Relaxed surfaces of Cs3P3O2F16 (P-1)

Miller indices refer to the conventional cell with roughly a = 5.3 Å, b = 6.3 Å, c = 11.8 Å, alpha = 101.9°, beta = 93.2°, gamma = 89.7°. A slab's termination, or an adsorbate's site, needn't be the most stable one. Unless it was free, the lattice is the bulk crystal's, which may come from another functional.

A (001) slab (3 Cs, 16 F, 2 O and 3 P atoms), relaxed in r2SCAN with the first 8 atoms held:
24
Lattice="5.3656 0 0 0.0334 6.3303 0 0 0 25.9599" pbc="T T F"
F 0.411 1.869 11.535
O 5.047 4.162 11.64
F 3.54 2.316 11.869
P 4.926 2.753 12.583
Cs 2.247 5.93 12.799
F 0.926 3.171 13.349
F 4.804 1.451 13.559
F 4.092 3.624 13.676
F 0.424 4.442 8.189
F 5.026 0.286 8.336
F 3.587 4.871 8.535
Cs 2.277 2.135 9.07
P 4.96 5.296 9.282
F 0.981 5.741 10.001
O 4.864 3.874 10.222
F 4.106 6.157 10.354
F 1.103 5.337 15.64
F 3.364 5.58 15.841
F 1.981 1.093 15.923
Cs 4.757 2.803 16.59
P 2.087 6.01 16.746
F 2.162 4.591 17.524
F 0.773 0.115 17.612
F 3.037 0.356 17.817

A (1-10) slab (9 Cs, 48 F, 6 O and 9 P atoms), relaxed in r2SCAN:
72
Lattice="8.32 0 0 -2.0542 11.5923 0 0 0 28.413" pbc="T T F"
F 2.83 11.338 8.41
F 1.29 9.644 8.612
F 6.261 6.957 8.753
F 3.509 9.231 9.013
F -0.687 5.206 9.332
F 2.523 3.06 9.395
P 2.423 10.314 9.556
Cs -1.676 9.96 9.695
F 5.383 5.101 9.765
O 3.636 1.144 10.102
F 1.225 1.284 10.059
P 6.572 6.144 10.102
Cs 2.401 6.129 10.166
O 1.244 11.33 10.257
F -0.563 7.196 10.462
F 3.586 10.932 10.532
P 2.428 2.15 10.726
Cs 6.551 2.286 10.745
F 2.01 9.252 10.733
F 5.51 7.086 10.909
F 1.311 3.183 11.329
F 3.594 3.066 11.399
F 6.877 5.347 11.479
F 2.314 1.285 12.092
F 5.979 11.573 12.257
F 1.328 7.384 12.862
F -1.344 9.638 12.946
F 4.701 9.803 12.961
F 2.817 5.709 13.344
F 6.047 3.477 13.488
Cs 1.735 10.488 13.548
P 5.9 10.683 13.6
F 0.618 5.513 13.96
O 7.124 1.518 14.091
F 4.738 1.72 14.161
P 1.776 6.611 14.206
Cs 5.936 6.611 14.206
O 6.803 0.113 14.322
F -1.185 11.502 14.252
F 2.935 7.71 14.453
P 5.972 2.54 14.813
Cs 1.818 2.734 14.865
F 5.825 9.745 14.925
F 0.736 7.513 15.069
F 7.172 3.419 15.452
F 4.897 3.585 15.467
F 2.225 5.838 15.551
F 5.894 1.649 16.156
F 3.294 0.345 16.321
F 4.996 7.876 16.934
F -0.041 10.156 17.014
F 2.242 10.04 17.084
F 6.363 6.137 17.504
F 1.543 3.971 17.68
Cs 5.322 10.937 17.668
P 1.125 11.073 17.687
F -0.033 2.291 17.881
F 4.116 6.027 17.951
O 2.309 1.892 18.156
Cs 1.152 7.094 18.247
O 1.971 0.486 18.311
P 5.3 7.078 18.311
F 4.382 0.346 18.354
F 6.49 8.122 18.648
Cs 5.228 3.263 18.717
P 1.13 2.908 18.857
F 1.03 10.163 19.018
F 4.24 8.017 19.081
F 0.044 3.992 19.399
F 5.612 6.265 19.66
F 2.263 3.579 19.801
F 0.723 1.885 20.003

A (110) slab (9 Cs, 48 F, 6 O and 9 P atoms), relaxed in r2SCAN:
72
Lattice="8.2768 0 0 -1.4784 11.6798 0 0 0 28.48" pbc="T T F"
F 0.122 11.583 8.595
F 0.192 1.696 8.814
F 4.916 3.679 8.835
F 6.124 11.259 8.893
F 1.3 8.075 9.291
F 3.791 5.531 9.588
F 6.083 5.498 9.592
P 0.517 0.36 9.674
Cs 4.65 0.732 9.715
O -0.372 9.493 9.976
Cs 0.807 4.491 10.242
P 4.923 4.551 10.188
F 1.685 1.201 10.479
Cs 5.098 8.43 10.738
P 0.841 8.587 10.741
F 1.909 9.811 10.678
O -0.694 10.706 10.702
F 7.736 0.86 10.808
F 3.767 3.589 10.808
F 6.052 3.562 10.821
F -0.194 7.322 10.838
F 1.993 7.652 11.428
F 4.93 5.41 11.563
F 0.376 9.049 12.223
F 4.263 10.949 12.218
F 4.28 0.894 12.87
F 1.444 3.013 12.899
F 6.211 7.415 13.416
F 0.187 4.825 13.51
Cs 1.088 0.03 13.643
F 2.512 10.435 13.617
F 6.413 0.9 13.692
F 2.465 4.893 13.701
P 3.733 11.485 13.654
O 4.66 9.066 13.976
P 1.306 3.904 14.24
Cs 5.444 3.904 14.24
O 4.751 10.422 14.504
F 0.147 2.915 14.779
F 4.475 6.907 14.788
Cs 1.524 7.777 14.837
P 5.678 8.003 14.826
F 6.899 9.052 14.863
F 2.425 2.983 14.97
F 4.678 0.393 15.064
F 1.168 4.794 15.581
F 6.608 6.913 15.61
F 5.147 8.539 16.262
F 0.758 10.439 16.257
F 5.959 2.397 16.917
F 0.619 0.156 17.052
F 2.806 0.486 17.642
F 4.836 4.246 17.659
F 7.121 4.218 17.672
F 3.153 6.947 17.672
P 0.292 10.9 17.738
Cs 4.313 11.057 17.742
O 1.827 8.782 17.778
F -0.775 9.676 17.802
F 0.928 6.607 18.001
Cs 1.805 3.317 18.238
P 5.966 3.256 18.292
O 1.506 9.994 18.504
Cs 6.238 7.075 18.765
P 2.095 7.447 18.806
F 4.806 2.309 18.888
F 7.098 2.276 18.892
F -0.166 11.412 19.189
F 5.973 4.128 19.644
F 3.286 8.228 19.587
F 2.42 6.112 19.666
F 1.011 7.904 19.885

A (111) slab (9 Cs, 48 F, 6 O and 9 P atoms), relaxed in r2SCAN with the first 32 atoms held:
72
Lattice="8.2768 0 0 1.9782 12.9743 0 0 0 28.5981" pbc="T T F"
F 1.398 5.411 11.838
F 5.877 0.669 11.929
F 7.768 9.164 11.873
F 7.911 4.484 12.925
O 8.115 6.787 12.9
F 5.985 8.215 12.986
F 6.292 10.479 13.012
F 4.638 2.189 13.111
Cs 4.96 5.297 13.26
P 0.838 5.49 13.357
P 7.209 9.184 13.393
Cs 3.087 9.377 13.49
F 3.409 12.485 13.639
F 1.755 4.196 13.739
F 2.062 6.459 13.765
F 8.412 10.191 13.825
O 8.209 7.888 13.85
F 0.192 1.031 14.821
F 8.556 5.511 14.877
F 6.649 9.264 14.912
F 2.472 1.012 15.01
P 3.284 12.885 15.199
Cs 7.423 12.885 15.199
F 2.119 11.784 15.389
F 6.218 3.532 15.487
F 4.311 7.285 15.521
F 4.398 11.765 15.578
O 4.658 4.908 16.548
F 4.455 2.605 16.573
F 2.528 6.336 16.634
F 2.835 8.6 16.66
F 1.181 0.311 16.76
F 5.318 8.291 8.577
F 3.425 11.081 8.598
F 9.423 10.712 8.711
F 3.842 6.568 8.918
O 3.07 8.682 9.242
F 2.019 12.715 9.378
Cs 8.7 7.344 9.697
P 2.321 11.162 9.745
P 4.397 7.778 9.811
Cs 6.498 11.351 9.837
F 4.928 1.426 9.989
F 5.637 6.851 10.323
O 2.52 9.549 10.263
F 4.95 9.009 10.703
F 3.475 11.671 10.801
F 9.517 11.255 10.955
F 3.532 7.254 11.101
F 3.686 2.94 11.182
F 5.973 2.898 11.395
P 4.782 1.814 11.542
F 3.601 0.71 11.707
Cs 0.667 1.745 11.653
Cs 1.536 3.439 16.822
P 5.671 3.607 17.023
P 3.764 7.292 17.05
Cs 7.864 7.545 17.14
F 7.925 10.59 17.217
F 6.6 2.327 17.366
F 6.911 4.597 17.402
O 4.763 6.014 17.492
F 4.957 8.319 17.469
F 6.7 12.156 18.336
F 9.003 12.179 18.443
F 5.131 3.64 18.518
F 3.193 7.388 18.556
Cs 3.68 10.834 18.651
P 7.852 11.098 18.771
F 6.706 9.978 19.048
F 8.994 9.995 19.145
F 7.777 11.58 20.281
